Relaxed surfaces of PtGe4 (Ccce)

Miller indices refer to the conventional cell with roughly a = 6.0 Å, b = 10.3 Å, c = 6.0 Å. A slab's termination, or an adsorbate's site, needn't be the most stable one. Unless it was free, the lattice is the bulk crystal's, which may come from another functional.

A (010) slab with CO added as an adsorbate (CGe16OPt4), relaxed in RPBE with the first 15 atoms held:
22
Lattice="0 6.008 0 -6.0374 0 0 0 0 24.6333" pbc="T T F"
Ge -4.278 3.249 7.084
Ge -1.759 5.763 7.084
Ge -1.753 3.24 7.163
Ge -4.284 5.772 7.163
Pt 0 1.502 7.289
Ge -0.948 0.56 9.705
Ge -5.089 2.444 9.705
Ge -2.089 3.584 9.752
Ge -3.948 5.428 9.752
Pt -3.019 1.502 11.067
Pt 0 4.506 11.066
Ge -5.108 0.58 12.381
Ge -0.929 2.424 12.381
Ge -3.967 3.564 12.429
Ge -2.071 5.448 12.429
Ge -4.773 0.236 14.92
Ge -1.297 0.207 14.89
Ge -4.736 2.795 14.893
Ge -1.258 2.767 14.919
Pt -3.015 4.506 15.604
C -3.02 4.505 17.498
O -3.023 4.505 18.657

A (010) slab with CO added as an adsorbate (CGe16OPt4), relaxed in RPBE with the first 15 atoms held:
22
Lattice="0 6.008 0 -6.0374 0 0 0 0 24.6333" pbc="T T F"
Ge -4.278 3.249 7.084
Ge -1.759 5.763 7.084
Ge -1.753 3.24 7.163
Ge -4.284 5.772 7.163
Pt 0 1.502 7.289
Ge -0.948 0.56 9.705
Ge -5.089 2.444 9.705
Ge -2.089 3.584 9.752
Ge -3.948 5.428 9.752
Pt -3.019 1.502 11.067
Pt 0 4.506 11.066
Ge -5.108 0.58 12.381
Ge -0.929 2.424 12.381
Ge -3.967 3.564 12.429
Ge -2.071 5.448 12.429
Pt -3.384 4.138 14.875
Ge -1.572 5.934 14.945
Ge -1.55 2.466 14.952
Ge -5.069 5.958 14.952
Ge -5.086 2.448 15.361
C -0.064 3.379 19.592
O -0.544 4.301 20.06

A (010) slab with CO2H added as an adsorbate (CGe16HO2Pt4), relaxed in RPBE with the first 15 atoms held:
24
Lattice="0 6.008 0 -6.0374 0 0 0 0 24.6333" pbc="T T F"
Ge -4.278 3.249 7.084
Ge -1.759 5.763 7.084
Ge -1.753 3.24 7.163
Ge -4.284 5.772 7.163
Pt 0 1.502 7.289
Ge -0.948 0.56 9.705
Ge -5.089 2.444 9.705
Ge -2.089 3.584 9.752
Ge -3.948 5.428 9.752
Pt -3.019 1.502 11.067
Pt 0 4.506 11.066
Ge -5.108 0.58 12.381
Ge -0.929 2.424 12.381
Ge -3.967 3.564 12.429
Ge -2.071 5.448 12.429
Pt -3.346 4.187 14.836
Ge -5.012 0.058 14.919
Ge -1.44 2.542 14.938
Ge -1.525 5.993 14.928
Ge -5.001 2.51 15.683
C -4.985 2.267 17.764
H -4.748 4.16 18.068
O -5.109 1.146 18.21
O -4.846 3.337 18.586

A (010) slab with CO2H added as an adsorbate (CGe16HO2Pt4), relaxed in RPBE with the first 15 atoms held:
24
Lattice="0 6.008 0 -6.0374 0 0 0 0 24.6333" pbc="T T F"
Ge -4.278 3.249 7.084
Ge -1.759 5.763 7.084
Ge -1.753 3.24 7.163
Ge -4.284 5.772 7.163
Pt 0 1.502 7.289
Ge -0.948 0.56 9.705
Ge -5.089 2.444 9.705
Ge -2.089 3.584 9.752
Ge -3.948 5.428 9.752
Pt -3.019 1.502 11.067
Pt 0 4.506 11.066
Ge -5.108 0.58 12.381
Ge -0.929 2.424 12.381
Ge -3.967 3.564 12.429
Ge -2.071 5.448 12.429
Ge -1.706 2.34 14.872
Ge -5.202 5.813 14.872
Ge -1.693 5.82 14.899
Pt -3.555 3.975 15.131
Ge -5.296 2.25 15.534
C -3.832 3.709 17.151
O -4.692 2.856 17.525
H -2.562 4.974 17.728
O -3.191 4.352 18.141
